Relaxed structures from a DFT study of an adlayer of CHC on Ru/Si-terminated CsCl-type RuSi(110)

They can include metastable forms and reference structures, such as a clean host or a free molecule. Learned potentials proposed many of the starting structures, and made any amorphous part.

A slab (16 C, 8 H, 32 Ru and 32 Si atoms), relaxed in rev-vdW-DF2 with the first 32 atoms held:
88
Lattice="10.1525 0 0 -3.3842 9.5719 0 0 0 25" pbc="T T F"
Ru 0.846 1.196 6
Si 3.384 1.196 6
Ru 5.922 1.196 6
Si 8.46 1.196 6
Si 0 3.59 6
Ru 2.538 3.59 6
Si 5.076 3.59 6
Ru 7.614 3.59 6
Ru -0.846 5.982 6
Si 1.692 5.982 6
Ru 4.23 5.982 6
Si 6.768 5.982 6
Si -1.692 8.375 6
Ru 0.846 8.375 6
Si 3.384 8.375 6
Ru 5.922 8.375 6
Si 0 0 8.072
Ru 2.538 0 8.072
Si 5.076 0 8.072
Ru 7.614 0 8.072
Ru -0.846 2.393 8.072
Si 1.692 2.393 8.072
Ru 4.23 2.393 8.072
Si 6.768 2.393 8.072
Si -1.692 4.786 8.072
Ru 0.846 4.786 8.072
Si 3.384 4.786 8.072
Ru 5.922 4.786 8.072
Ru -2.538 7.179 8.072
Si 0 7.179 8.072
Ru 2.538 7.179 8.072
Si 5.076 7.179 8.072
Si 3.449 1.151 10.122
Ru 5.968 1.193 10.103
Si 8.455 1.186 10.066
Si 5.081 3.56 10.088
Si 1.7 5.991 10.066
Ru 0.864 8.333 10.103
Si -1.662 8.381 10.088
Si 3.364 8.39 10.146
Ru 0.81 1.224 10.17
Si 0.01 3.583 10.152
Ru 2.501 3.615 10.17
Ru 7.602 3.601 10.163
Ru -0.861 5.99 10.163
Ru 4.191 6.013 10.201
Si 6.801 5.96 10.177
Ru 5.88 8.403 10.201
Ru 4.251 2.409 12.102
Si -1.482 4.638 12.096
Si 5.345 6.989 12.116
Ru -0.854 9.547 12.102
Si 1.915 2.235 12.193
Ru 9.053 2.217 12.227
Si 6.713 2.307 12.228
Ru 5.738 4.611 12.243
Si 3.423 4.69 12.198
Ru 0.927 5.084 12.227
Si 0.063 7.26 12.228
Ru -2.434 7.411 12.242
Si -3.28 9.567 12.198
Ru 7.409 0.025 12.399
Ru 2.446 7.363 12.398
Si 4.876 0.143 12.989
C 0.708 3.089 13.17
C 7.555 5.427 13.229
C 4.303 7.726 13.356
C 9.2 0.484 13.575
C -0.333 3.825 13.588
C 2.609 5.522 13.576
C 5.808 2.896 13.689
C 6.53 6.152 13.656
C -0.794 7.917 13.689
C 8.208 1.294 13.945
C 4.721 3.617 13.919
C 1.515 6.189 13.945
C -1.836 8.702 13.92
C 3.36 8.392 14.008
H -0.698 4.083 14.584
H 6.134 6.432 14.631
C 4.587 0.345 14.812
H 7.728 1.683 14.839
H 4.156 3.98 14.772
H 0.988 6.512 14.838
H -2.367 9.113 14.772
H 3.043 8.616 15.022
C 4.352 0.518 15.996
H 4.122 0.682 17.03

A slab (18 C, 9 H, 32 Ru and 32 Si atoms), relaxed in rev-vdW-DF2 with the first 32 atoms held:
91
Lattice="10.1525 0 0 -3.3842 9.5719 0 0 0 25" pbc="T T F"
Ru 0.846 1.196 6
Si 3.384 1.196 6
Ru 5.922 1.196 6
Si 8.46 1.196 6
Si 0 3.59 6
Ru 2.538 3.59 6
Si 5.076 3.59 6
Ru 7.614 3.59 6
Ru -0.846 5.982 6
Si 1.692 5.982 6
Ru 4.23 5.982 6
Si 6.768 5.982 6
Si -1.692 8.375 6
Ru 0.846 8.375 6
Si 3.384 8.375 6
Ru 5.922 8.375 6
Si 0 0 8.072
Ru 2.538 0 8.072
Si 5.076 0 8.072
Ru 7.614 0 8.072
Ru -0.846 2.393 8.072
Si 1.692 2.393 8.072
Ru 4.23 2.393 8.072
Si 6.768 2.393 8.072
Si -1.692 4.786 8.072
Ru 0.846 4.786 8.072
Si 3.384 4.786 8.072
Ru 5.922 4.786 8.072
Ru -2.538 7.179 8.072
Si 0 7.179 8.072
Ru 2.538 7.179 8.072
Si 5.076 7.179 8.072
Ru 0.879 8.381 10.001
Ru 0.843 1.17 10.13
Si 3.37 1.19 10.123
Ru 5.933 1.232 10.144
Si 8.472 1.172 10.137
Ru 2.525 3.545 10.109
Si 0.018 3.604 10.115
Ru -0.883 5.941 10.095
Ru 4.243 5.994 10.096
Si 6.789 5.978 10.142
Si 3.385 8.344 10.123
Si 4.997 3.584 10.231
Ru 7.506 3.632 10.223
Si 1.708 6.022 10.228
Si -1.648 8.331 10.158
Ru 5.917 8.381 10.171
Ru -0.792 2.407 12.129
Si 5.325 6.983 12.069
Ru -0.695 9.504 12.083
Si 1.686 9.538 12.139
Ru 7.559 0.01 12.243
Si 6.993 2.294 12.213
Si 1.585 2.551 12.232
Si -1.466 4.739 12.189
Ru 0.853 4.869 12.203
Ru 2.42 7.322 12.154
Si 10.077 0.071 12.29
Ru -2.391 7.351 12.312
Ru 4.207 2.161 12.394
Ru 5.332 4.617 12.442
Si 0.041 7.174 13.08
C 4.202 7.816 13.238
C 7.369 5.294 13.268
C 2.41 1.604 13.516
C 5.952 2.861 13.518
Si 3.317 5.395 13.566
C 6.419 6.1 13.694
C 3.405 0.823 13.921
C -2.718 8.606 13.875
C 1.464 4.574 14.018
C -0.869 2.688 14.129
C 4.839 3.338 14.057
C 7.075 0.432 14.163
C 3.424 7.132 14.173
H 6.082 6.509 14.645
H 3.837 0.409 14.829
C -3.096 9.292 14.834
C 0.097 7.283 14.917
C 2.251 4.552 15.02
H 2.877 7.602 14.992
H 4.421 3.388 15.058
C 6.777 0.573 15.343
C -0.884 2.958 15.326
H -0.044 0.414 15.585
H 2.401 4.492 16.088
C 0.116 7.385 16.133
H 6.569 0.789 16.371
H -0.936 3.185 16.371
H 0.122 7.47 17.201

A slab (18 C, 9 H, 32 Ru and 32 Si atoms), relaxed in rev-vdW-DF2 with the first 32 atoms held:
91
Lattice="10.1525 0 0 -3.3842 9.5719 0 0 0 25" pbc="T T F"
Ru 0.846 1.196 6
Si 3.384 1.196 6
Ru 5.922 1.196 6
Si 8.46 1.196 6
Si 0 3.59 6
Ru 2.538 3.59 6
Si 5.076 3.59 6
Ru 7.614 3.59 6
Ru -0.846 5.982 6
Si 1.692 5.982 6
Ru 4.23 5.982 6
Si 6.768 5.982 6
Si -1.692 8.375 6
Ru 0.846 8.375 6
Si 3.384 8.375 6
Ru 5.922 8.375 6
Si 0 0 8.072
Ru 2.538 0 8.072
Si 5.076 0 8.072
Ru 7.614 0 8.072
Ru -0.846 2.393 8.072
Si 1.692 2.393 8.072
Ru 4.23 2.393 8.072
Si 6.768 2.393 8.072
Si -1.692 4.786 8.072
Ru 0.846 4.786 8.072
Si 3.384 4.786 8.072
Ru 5.922 4.786 8.072
Ru -2.538 7.179 8.072
Si 0 7.179 8.072
Ru 2.538 7.179 8.072
Si 5.076 7.179 8.072
Ru -0.842 5.988 9.992
Si 8.464 1.193 10.132
Ru 7.564 3.545 10.082
Ru 2.491 3.574 10.122
Si 5.011 3.591 10.143
Si 6.83 5.872 10.149
Ru 4.261 6.012 10.066
Si -1.635 8.351 10.139
Ru 0.863 8.417 10.062
Si 3.403 8.35 10.128
Ru 0.861 1.152 10.186
Si 3.354 1.196 10.155
Ru 5.915 1.212 10.165
Si -0.067 3.7 10.18
Ru 5.978 8.367 10.195
Si 1.675 6.005 10.252
Si 5.485 6.96 12.06
Ru 2.521 7.271 12.139
Si 9.969 0.206 12.247
Si 6.975 2.321 12.215
Ru -0.865 2.461 12.157
Si 1.519 2.726 12.196
Ru 5.693 4.626 12.178
Ru -2.241 6.973 12.176
Si 1.691 9.501 12.21
Ru 4.177 9.566 12.248
Ru 4.222 2.192 12.35
Ru 0.595 4.965 12.269
Ru -0.739 9.467 12.268
Si 8.374 4.663 13.015
Si 0.285 7.337 13.118
C 4.349 7.78 13.223
Si 3.651 5.331 13.34
C -2.454 8.78 13.334
C 2.404 1.724 13.396
C 5.928 2.907 13.514
C 3.395 1.002 13.931
C 4.844 3.555 13.947
C 2.094 4.592 13.915
C 6.889 0.368 14.126
C -0.493 2.004 14.096
C 3.614 6.998 14.127
C -2.59 7.683 14.065
C 0.936 4.6 14.425
C 7.989 4.639 14.819
H 3.816 0.718 14.893
H 4.464 3.639 14.971
C 0.226 7.431 14.958
H 3.036 7.376 14.974
H 7.34 7.312 15.063
H 0.24 4.47 15.241
C 6.495 0.48 15.281
C -0.259 1.669 15.251
C 7.71 4.702 16.005
C 0.231 7.551 16.173
H 6.208 0.646 16.3
H -0.106 1.391 16.274
H 7.469 4.725 17.049
H 0.233 7.642 17.24

A slab (18 C, 9 H, 32 Ru and 32 Si atoms), relaxed in rev-vdW-DF2 with the first 32 atoms held:
91
Lattice="10.1525 0 0 -3.3842 9.5719 0 0 0 25" pbc="T T F"
Ru 0.846 1.196 6
Si 3.384 1.196 6
Ru 5.922 1.196 6
Si 8.46 1.196 6
Si 0 3.59 6
Ru 2.538 3.59 6
Si 5.076 3.59 6
Ru 7.614 3.59 6
Ru -0.846 5.982 6
Si 1.692 5.982 6
Ru 4.23 5.982 6
Si 6.768 5.982 6
Si -1.692 8.375 6
Ru 0.846 8.375 6
Si 3.384 8.375 6
Ru 5.922 8.375 6
Si 0 0 8.072
Ru 2.538 0 8.072
Si 5.076 0 8.072
Ru 7.614 0 8.072
Ru -0.846 2.393 8.072
Si 1.692 2.393 8.072
Ru 4.23 2.393 8.072
Si 6.768 2.393 8.072
Si -1.692 4.786 8.072
Ru 0.846 4.786 8.072
Si 3.384 4.786 8.072
Ru 5.922 4.786 8.072
Ru -2.538 7.179 8.072
Si 0 7.179 8.072
Ru 2.538 7.179 8.072
Si 5.076 7.179 8.072
Ru -0.84 6.007 10.033
Si 3.41 1.159 10.126
Si 8.433 1.25 10.14
Si -0.082 3.59 10.105
Si 5.096 3.608 10.105
Ru 7.581 3.557 10.08
Si -1.678 8.347 10.12
Si 3.393 8.413 10.119
Ru 0.865 1.166 10.174
Ru 5.909 1.21 10.198
Ru 2.555 3.548 10.185
Si 6.856 5.932 10.159
Si 1.672 5.95 10.22
Ru 4.206 6.021 10.197
Ru 0.852 8.374 10.155
Ru 5.917 8.391 10.202
Si 10.003 0.171 12.124
Si 1.79 2.253 12.099
Ru 0.585 4.666 12.114
Si 0.046 7.044 12.133
Si 4.973 0.102 12.231
Si 3.582 4.741 12.197
Ru 5.977 4.776 12.205
Ru -2.376 7.099 12.172
Si 5.329 7.051 12.192
Ru 4.194 2.427 12.341
Ru 9.116 2.414 12.341
Ru 2.64 7.547 12.26
Ru -0.805 9.487 12.259
Ru 7.63 0.133 12.418
Si 6.606 2.538 12.434
Si 8.386 4.858 13.065
C 2.262 5.557 13.077
C 0.704 2.9 13.405
C -2.533 8.895 13.4
C 1.238 6.327 13.546
C 4.458 7.842 13.54
C 7.524 1.861 13.831
C 8.659 1.173 13.996
C 3.485 2.745 14.011
C 3.375 8.488 13.972
C -2.655 7.776 14.094
C 0.039 9.195 14.094
C 5.591 5.019 14.181
H 0.953 6.561 14.578
C 1.183 2.946 14.718
H 9.257 0.775 14.811
C -1.504 4.896 14.888
H 2.9 8.829 14.888
C 2.577 2.954 15.007
H 7.335 7.354 15.083
C 0.384 9.079 15.266
C 5.315 5.165 15.366
H 0.494 2.985 15.572
H 2.924 3.055 16.039
C -1.256 5.003 16.078
H 0.663 9.024 16.299
H 5.116 5.277 16.412
H -1.067 5.091 17.129

A slab (18 C, 9 H, 32 Ru and 32 Si atoms), relaxed in rev-vdW-DF2 with the first 32 atoms held:
91
Lattice="10.1525 0 0 -3.3842 9.5719 0 0 0 25" pbc="T T F"
Ru 0.846 1.196 6
Si 3.384 1.196 6
Ru 5.922 1.196 6
Si 8.46 1.196 6
Si 0 3.59 6
Ru 2.538 3.59 6
Si 5.076 3.59 6
Ru 7.614 3.59 6
Ru -0.846 5.982 6
Si 1.692 5.982 6
Ru 4.23 5.982 6
Si 6.768 5.982 6
Si -1.692 8.375 6
Ru 0.846 8.375 6
Si 3.384 8.375 6
Ru 5.922 8.375 6
Si 0 0 8.072
Ru 2.538 0 8.072
Si 5.076 0 8.072
Ru 7.614 0 8.072
Ru -0.846 2.393 8.072
Si 1.692 2.393 8.072
Ru 4.23 2.393 8.072
Si 6.768 2.393 8.072
Si -1.692 4.786 8.072
Ru 0.846 4.786 8.072
Si 3.384 4.786 8.072
Ru 5.922 4.786 8.072
Ru -2.538 7.179 8.072
Si 0 7.179 8.072
Ru 2.538 7.179 8.072
Si 5.076 7.179 8.072
Ru 0.874 8.384 10
Ru 0.845 1.185 10.126
Si 3.375 1.193 10.118
Ru 5.932 1.231 10.144
Si 8.472 1.173 10.139
Si 0.029 3.619 10.149
Ru 2.531 3.558 10.109
Ru -0.884 5.95 10.099
Ru 4.247 5.999 10.091
Si 6.791 5.963 10.147
Si 3.388 8.35 10.119
Si 5.003 3.58 10.2
Ru 7.52 3.62 10.221
Si 1.693 6.008 10.229
Si -1.644 8.341 10.155
Ru 5.928 8.389 10.167
Si 5.358 6.99 12.046
Ru -0.814 2.358 12.146
Ru 2.423 7.309 12.122
Ru -0.699 9.539 12.081
Si 6.978 2.281 12.228
Si 1.567 2.558 12.209
Si -1.475 4.707 12.169
Ru 0.83 4.875 12.225
Si 1.685 9.538 12.157
Ru 4.161 9.558 12.241
Si 10.079 0.052 12.294
Ru -2.366 7.365 12.306
Ru 4.216 2.185 12.378
Ru 5.423 4.607 12.377
Si 0.077 7.246 13.052
C 4.207 7.78 13.216
C 7.415 5.302 13.285
Si 3.384 5.343 13.384
C 2.411 1.656 13.509
C 5.944 2.861 13.54
C 6.45 6.111 13.668
C 3.4 0.872 13.912
C -2.7 8.612 13.885
C 4.826 3.399 14.021
C 6.889 0.348 14.128
C 9.167 2.455 14.149
C 3.454 7.03 14.124
C 1.991 4.521 14.187
C 0.761 4.689 14.432
H 6.061 6.507 14.606
H 3.843 0.459 14.815
C 0.145 7.381 14.891
C -3.013 9.203 14.926
H 4.378 3.503 15.008
H 2.888 7.439 14.963
H -0.094 4.677 15.085
C 6.474 0.423 15.279
C 9.031 2.51 15.367
H 0.101 0.245 15.762
C 0.167 7.526 16.104
H 6.169 0.572 16.295
H 8.881 2.546 16.427
H 0.18 7.643 17.169

A slab (22 C, 11 H, 32 Ru and 32 Si atoms), relaxed in rev-vdW-DF2 with the first 32 atoms held:
97
Lattice="10.1525 0 0 -3.3842 9.5719 0 0 0 25" pbc="T T F"
Ru 0.846 1.196 6
Si 3.384 1.196 6
Ru 5.922 1.196 6
Si 8.46 1.196 6
Si 0 3.59 6
Ru 2.538 3.59 6
Si 5.076 3.59 6
Ru 7.614 3.59 6
Ru -0.846 5.982 6
Si 1.692 5.982 6
Ru 4.23 5.982 6
Si 6.768 5.982 6
Si -1.692 8.375 6
Ru 0.846 8.375 6
Si 3.384 8.375 6
Ru 5.922 8.375 6
Si 0 0 8.072
Ru 2.538 0 8.072
Si 5.076 0 8.072
Ru 7.614 0 8.072
Ru -0.846 2.393 8.072
Si 1.692 2.393 8.072
Ru 4.23 2.393 8.072
Si 6.768 2.393 8.072
Si -1.692 4.786 8.072
Ru 0.846 4.786 8.072
Si 3.384 4.786 8.072
Ru 5.922 4.786 8.072
Ru -2.538 7.179 8.072
Si 0 7.179 8.072
Ru 2.538 7.179 8.072
Si 5.076 7.179 8.072
Ru 4.211 5.998 10.039
Si 8.425 1.215 10.093
Ru 2.519 3.541 10.061
Si 0.028 3.627 10.139
Ru -0.875 5.949 10.084
Si 6.672 6.024 10.126
Si -1.646 8.32 10.099
Si 3.391 8.336 10.139
Ru 0.904 8.39 10.104
Ru 5.925 8.42 10.068
Ru 0.908 1.125 10.201
Si 3.378 1.209 10.158
Ru 5.933 1.222 10.208
Ru 7.605 3.576 10.196
Si 4.96 3.665 10.2
Si 1.716 5.966 10.216
Si 4.979 0.131 12.15
Si 8.221 4.945 12.117
Ru -2.492 7.173 12.125
Si 6.682 9.516 12.116
Ru 4.163 2.393 12.237
Si 6.499 2.662 12.236
Ru 0.915 4.636 12.164
Ru 5.822 4.937 12.234
Ru 4.371 9.549 12.214
Ru -0.666 2.289 12.267
Ru 2.679 7.12 12.261
Ru -0.686 9.275 12.312
Si 1.637 1.84 12.542
Si 0.192 6.898 12.9
Si 5.235 7.272 12.899
C 2.639 3.887 13.1
C 7.675 1.835 13.293
C -0.895 4.191 13.32
C 2.716 8.955 13.369
Si 3.702 5.313 13.476
C -2.434 8.878 13.461
C 2.617 2.686 13.801
C 8.601 1.068 13.856
C 0.107 3.568 13.88
C 5.083 2.057 14.017
C 6.47 4.768 14.144
C -2.454 7.696 14.091
C 2.544 7.892 14.151
C -0.191 9.327 14.259
C 0.084 6.479 14.709
C 5.309 7.621 14.733
H 9.001 0.771 14.821
H 3.004 2.461 14.792
H 0.531 3.335 14.848
H -2.274 7.221 15.048
C 5.502 1.917 15.159
H 2.464 7.575 15.186
C 6.894 4.736 15.292
C 3.588 5.241 15.314
C -0.062 9.381 15.475
C 0.048 6.057 15.854
C 5.299 7.969 15.905
H 5.921 1.812 16.138
H 7.205 4.688 16.315
C 3.338 5.045 16.49
H 0.143 9.402 16.526
H 0.024 5.699 16.863
H 5.311 8.211 16.949
H 3.163 4.884 17.534

A slab (22 C, 11 H, 32 Ru and 32 Si atoms), relaxed in rev-vdW-DF2 with the first 32 atoms held:
97
Lattice="10.1525 0 0 -3.3842 9.5719 0 0 0 25" pbc="T T F"
Ru 0.846 1.196 6
Si 3.384 1.196 6
Ru 5.922 1.196 6
Si 8.46 1.196 6
Si 0 3.59 6
Ru 2.538 3.59 6
Si 5.076 3.59 6
Ru 7.614 3.59 6
Ru -0.846 5.982 6
Si 1.692 5.982 6
Ru 4.23 5.982 6
Si 6.768 5.982 6
Si -1.692 8.375 6
Ru 0.846 8.375 6
Si 3.384 8.375 6
Ru 5.922 8.375 6
Si 0 0 8.072
Ru 2.538 0 8.072
Si 5.076 0 8.072
Ru 7.614 0 8.072
Ru -0.846 2.393 8.072
Si 1.692 2.393 8.072
Ru 4.23 2.393 8.072
Si 6.768 2.393 8.072
Si -1.692 4.786 8.072
Ru 0.846 4.786 8.072
Si 3.384 4.786 8.072
Ru 5.922 4.786 8.072
Ru -2.538 7.179 8.072
Si 0 7.179 8.072
Ru 2.538 7.179 8.072
Si 5.076 7.179 8.072
Ru 4.251 5.975 9.996
Si 3.385 1.191 10.128
Si 8.422 1.231 10.144
Ru 2.471 3.551 10.085
Ru 7.549 3.585 10.139
Si 4.985 3.658 10.149
Ru -0.797 6.011 10.094
Si -1.713 8.338 10.119
Si 3.421 8.347 10.144
Ru 5.947 8.408 10.081
Ru 0.866 1.179 10.226
Ru 5.923 1.174 10.189
Si -0.043 3.629 10.176
Si 1.774 5.939 10.164
Si 6.734 5.987 10.162
Ru 0.904 8.368 10.197
Si 10.037 0.012 12.104
Si -0.019 7.137 12.14
Si 4.924 0.209 12.223
Si 1.832 2.315 12.175
Ru 4.161 2.472 12.176
Si 6.544 2.692 12.178
Ru 2.874 6.997 12.18
Ru 7.652 7.064 12.195
Ru 4.333 9.53 12.238
Ru 9.246 2.376 12.274
Ru 0.853 4.796 12.266
Ru 5.76 4.928 12.255
Ru -0.809 9.443 12.307
Si 8.171 4.774 13.02
Si 5.189 7.253 13.025
Si 3.31 4.67 13.104
C 2.599 8.791 13.312
C 7.466 1.805 13.417
C -2.506 8.833 13.423
C 0.754 3.384 13.549
C 0.38 6.202 13.747
C 8.374 1.014 13.941
C 0.728 2.15 13.937
C 4.695 2.13 14.082
C -2.516 7.682 14.116
C 2.618 7.715 14.082
C 5.811 4.932 14.239
C -0.322 9.307 14.246
H 0.948 1.436 14.724
C 8.494 4.331 14.8
C 5.193 7.682 14.845
H 8.845 0.777 14.888
C 2.977 4.63 14.925
C 0.258 6.509 14.944
H -2.389 7.301 15.123
H 2.597 7.348 15.1
C 5.124 1.935 15.213
C 5.847 4.973 15.461
C -0.211 9.201 15.467
C -1.309 3.9 15.887
H 0.168 6.655 15.999
C 5.095 8.114 15.987
C 2.597 4.607 16.083
H 5.477 1.793 16.213
H 5.849 4.983 16.53
H 0.024 9.242 16.511
H -1.025 3.537 16.854
H 5.023 8.433 17.007
H 2.307 4.553 17.113

A slab (24 C, 12 H, 32 Ru and 32 Si atoms), relaxed in rev-vdW-DF2 with the first 32 atoms held:
100
Lattice="10.1525 0 0 -3.3842 9.5719 0 0 0 25" pbc="T T F"
Ru 0.846 1.196 6
Si 3.384 1.196 6
Ru 5.922 1.196 6
Si 8.46 1.196 6
Si 0 3.59 6
Ru 2.538 3.59 6
Si 5.076 3.59 6
Ru 7.614 3.59 6
Ru -0.846 5.982 6
Si 1.692 5.982 6
Ru 4.23 5.982 6
Si 6.768 5.982 6
Si -1.692 8.375 6
Ru 0.846 8.375 6
Si 3.384 8.375 6
Ru 5.922 8.375 6
Si 0 0 8.072
Ru 2.538 0 8.072
Si 5.076 0 8.072
Ru 7.614 0 8.072
Ru -0.846 2.393 8.072
Si 1.692 2.393 8.072
Ru 4.23 2.393 8.072
Si 6.768 2.393 8.072
Si -1.692 4.786 8.072
Ru 0.846 4.786 8.072
Si 3.384 4.786 8.072
Ru 5.922 4.786 8.072
Ru -2.538 7.179 8.072
Si 0 7.179 8.072
Ru 2.538 7.179 8.072
Si 5.076 7.179 8.072
Ru 2.519 3.567 10.047
Ru 4.242 5.973 9.978
Ru 5.915 8.38 10.022
Si 3.353 1.198 10.106
Si 4.997 3.654 10.142
Ru -0.798 6.012 10.074
Si 1.778 5.978 10.125
Si -1.809 8.377 10.135
Ru 0.89 8.389 10.146
Ru 6.001 1.139 10.188
Ru 0.821 1.259 10.151
Si -0.017 3.625 10.207
Ru 7.607 3.561 10.154
Si 6.733 5.988 10.214
Si 3.443 8.342 10.204
Si 8.5 1.165 10.288
Ru 4.155 2.359 12.127
Si 6.546 2.642 12.133
Si -0.278 7.116 12.095
Si 4.938 0.092 12.18
Ru 1.051 4.753 12.229
Ru 7.477 7.214 12.204
Ru -0.897 9.491 12.159
Si 1.793 2.28 12.258
Ru 5.631 4.862 12.265
Ru 2.926 6.97 12.251
Ru 4.596 9.355 12.399
Ru -0.741 2.225 12.814
Si 3.365 4.569 13.107
C 1.092 6.617 13.179
C 7.421 1.591 13.277
Si 5.278 7.078 13.287
C 2.768 8.801 13.258
Si -3.202 9.347 13.257
C 0.837 3.565 13.683
C -1.915 6.362 13.686
C 6.212 4.274 13.94
C -0.302 8.91 13.857
C 8.252 0.988 14.134
C 4.358 1.937 14.094
C 1.073 2.332 14.112
C 2.639 7.871 14.3
C 1.279 7.224 14.55
C -1.351 5.665 14.633
Si 8.639 3.797 14.657
C 3.152 4.587 14.938
C 0.238 8.278 14.877
H 1.354 1.782 15.004
C 6.774 3.735 14.977
C 5.369 6.945 15.114
H 3.418 7.727 15.05
C -2.915 9.296 15.088
H 8.348 0.791 15.2
C 4.408 1.668 15.288
H 1.372 6.475 15.352
H -0.893 6.125 15.513
H 6.318 3.248 15.836
H 0.039 8.557 15.914
C 2.919 4.625 16.133
H 4.446 1.466 16.338
C -0.788 3.292 16.274
C 5.471 6.762 16.313
C -2.675 9.325 16.282
H 2.725 4.64 17.187
H -2.485 9.299 17.335
C -0.355 2.953 17.36
H 5.581 6.594 17.365
H 0.032 2.655 18.313

A slab (24 C, 12 H, 32 Ru and 32 Si atoms), relaxed in rev-vdW-DF2 with the first 32 atoms held:
100
Lattice="10.1525 0 0 -3.3842 9.5719 0 0 0 25" pbc="T T F"
Ru 0.846 1.196 6
Si 3.384 1.196 6
Ru 5.922 1.196 6
Si 8.46 1.196 6
Si 0 3.59 6
Ru 2.538 3.59 6
Si 5.076 3.59 6
Ru 7.614 3.59 6
Ru -0.846 5.982 6
Si 1.692 5.982 6
Ru 4.23 5.982 6
Si 6.768 5.982 6
Si -1.692 8.375 6
Ru 0.846 8.375 6
Si 3.384 8.375 6
Ru 5.922 8.375 6
Si 0 0 8.072
Ru 2.538 0 8.072
Si 5.076 0 8.072
Ru 7.614 0 8.072
Ru -0.846 2.393 8.072
Si 1.692 2.393 8.072
Ru 4.23 2.393 8.072
Si 6.768 2.393 8.072
Si -1.692 4.786 8.072
Ru 0.846 4.786 8.072
Si 3.384 4.786 8.072
Ru 5.922 4.786 8.072
Ru -2.538 7.179 8.072
Si 0 7.179 8.072
Ru 2.538 7.179 8.072
Si 5.076 7.179 8.072
Ru 7.588 3.614 10.047
Ru 5.923 1.188 10.11
Ru 2.51 3.585 10.144
Si 5.106 3.583 10.14
Ru 4.232 5.94 10.055
Ru -0.789 5.988 10.129
Si -1.729 8.363 10.135
Ru 0.87 1.165 10.202
Si 3.406 1.199 10.165
Si 8.451 1.257 10.155
Si -0.035 3.652 10.154
Si 1.729 6.032 10.175
Si 6.766 5.979 10.19
Ru 0.814 8.4 10.206
Si 3.44 8.365 10.187
Ru 5.92 8.373 10.152
Si 1.776 2.387 12.132
Si 3.539 4.761 12.126
Si -0.166 7.2 12.126
Ru 7.622 0.086 12.207
Si 10.066 0.115 12.203
Ru 4.28 2.38 12.208
Ru -0.916 2.592 12.158
Si 6.883 2.592 12.173
Ru 5.901 4.812 12.161
Ru 2.644 7.161 12.166
Ru 7.573 7.16 12.207
Si 1.775 9.507 12.206
Ru 1.086 4.713 12.341
Ru -0.712 9.534 12.436
Si 5.218 7.448 12.659
Si -1.69 4.868 13.002
C 6.001 1.324 13.268
C 4.215 6.058 13.354
C 1.38 1.384 13.611
C 0.57 6.409 13.628
C 1.997 3.972 13.751
C 0.978 0.157 13.857
C 6.746 4.319 13.945
C 0.311 9.07 13.922
C 4.799 8.959 14.034
C -0.209 5.334 14.09
C 9.291 2.422 14.168
C 3.851 2.63 14.249
C 7.657 7.015 14.22
C 1.712 7.138 14.23
C 5.896 1.463 14.68
C 2.708 3.312 14.717
C 1.222 8.477 14.69
H -2.611 9.101 14.72
C 3.836 5.969 14.757
H 0.001 4.824 15.038
C 6.953 4.025 15.129
C 4.772 2.092 15.172
C 2.652 6.474 15.174
C 4.997 8.656 15.213
H 6.685 1.067 15.327
C -0.812 2.324 15.395
C -2.407 7.031 15.447
H 4.518 5.464 15.453
H 1.689 8.946 15.556
H 2.44 3.404 15.779
H 7.201 3.817 16.149
H 2.392 6.46 16.242
H 5.207 8.375 16.224
H 4.608 2.212 16.252
H -0.729 2.171 16.452
H -2.3 6.984 16.512

A slab (32 Ru and 32 Si atoms), relaxed in rev-vdW-DF2 with the first 32 atoms held:
64
Lattice="10.1525 0 0 -3.3842 9.5719 0 0 0 25" pbc="T T F"
Ru 0.846 1.196 6
Si 3.384 1.196 6
Ru 5.922 1.196 6
Si 8.46 1.196 6
Si 0 3.59 6
Ru 2.538 3.59 6
Si 5.076 3.59 6
Ru 7.614 3.59 6
Ru -0.846 5.982 6
Si 1.692 5.982 6
Ru 4.23 5.982 6
Si 6.768 5.982 6
Si -1.692 8.375 6
Ru 0.846 8.375 6
Si 3.384 8.375 6
Ru 5.922 8.375 6
Si 0 0 8.072
Ru 2.538 0 8.072
Si 5.076 0 8.072
Ru 7.614 0 8.072
Ru -0.846 2.393 8.072
Si 1.692 2.393 8.072
Ru 4.23 2.393 8.072
Si 6.768 2.393 8.072
Si -1.692 4.786 8.072
Ru 0.846 4.786 8.072
Si 3.384 4.786 8.072
Ru 5.922 4.786 8.072
Ru -2.538 7.179 8.072
Si 0 7.179 8.072
Ru 2.538 7.179 8.072
Si 5.076 7.179 8.072
Ru 0.846 1.196 10.091
Ru 5.923 1.196 10.09
Ru 2.538 3.589 10.09
Ru 7.615 3.589 10.09
Ru -0.846 5.982 10.091
Ru 4.23 5.982 10.09
Ru 0.846 8.375 10.091
Ru 5.923 8.375 10.091
Si 3.385 1.196 10.183
Si 8.461 1.196 10.184
Si 0 3.589 10.183
Si 5.077 3.589 10.183
Si 1.693 5.982 10.183
Si 6.769 5.982 10.183
Si -1.692 8.375 10.184
Si 3.384 8.376 10.183
Ru 2.539 0 12.126
Ru 7.614 0 12.126
Ru -0.846 2.393 12.126
Ru 4.23 2.393 12.126
Ru 0.846 4.786 12.126
Ru 5.922 4.786 12.126
Ru -2.538 7.178 12.126
Ru 2.538 7.179 12.126
Si 0 0 12.274
Si 5.077 0 12.273
Si 1.692 2.392 12.271
Si 6.768 2.393 12.272
Si -1.692 4.786 12.273
Si 3.385 4.786 12.271
Si 0 7.179 12.271
Si 5.077 7.179 12.271
